Relaxed crystal structures

Pb3GeTe4 (R3m), relaxed in r2SCAN+rVV10:
{"group": "R3m", "cell": {"a": 9.063, "c": 11.264}, "sites": [["Ge", "3a", 0, 0, 0.975], ["Pb", "9b", 0.4997, 0.5003, 0.0011], ["Te", "3a", 0, 0, 0.5098], ["Te", "9b", 0.4891, 0.5109, 0.5182]]}

PbGe3Te4 (R3m), relaxed in r2SCAN:
{"group": "R3m", "cell": {"a": 8.583, "c": 11.702}, "sites": [["Pb", "3a", 0, 0, 0.01], ["Ge", "9b", 0.4987, 0.5013, -0.0147], ["Te", "3a", 0, 0, 0.5314], ["Te", "9b", 0.5052, 0.4948, 0.5317]]}
